Relaxed crystal structures

Th2C2As (C2/m), relaxed in r2SCAN:
{"group": "C2/m", "cell": {"a": 7.469, "b": 3.982, "c": 8.103, "beta": 123.22}, "sites": [["Th", "4i", 0.4938, 0, 0.2187], ["C", "4i", 0.108, 0, 0.0447], ["As", "2c", 0, 0, 0.5]]}
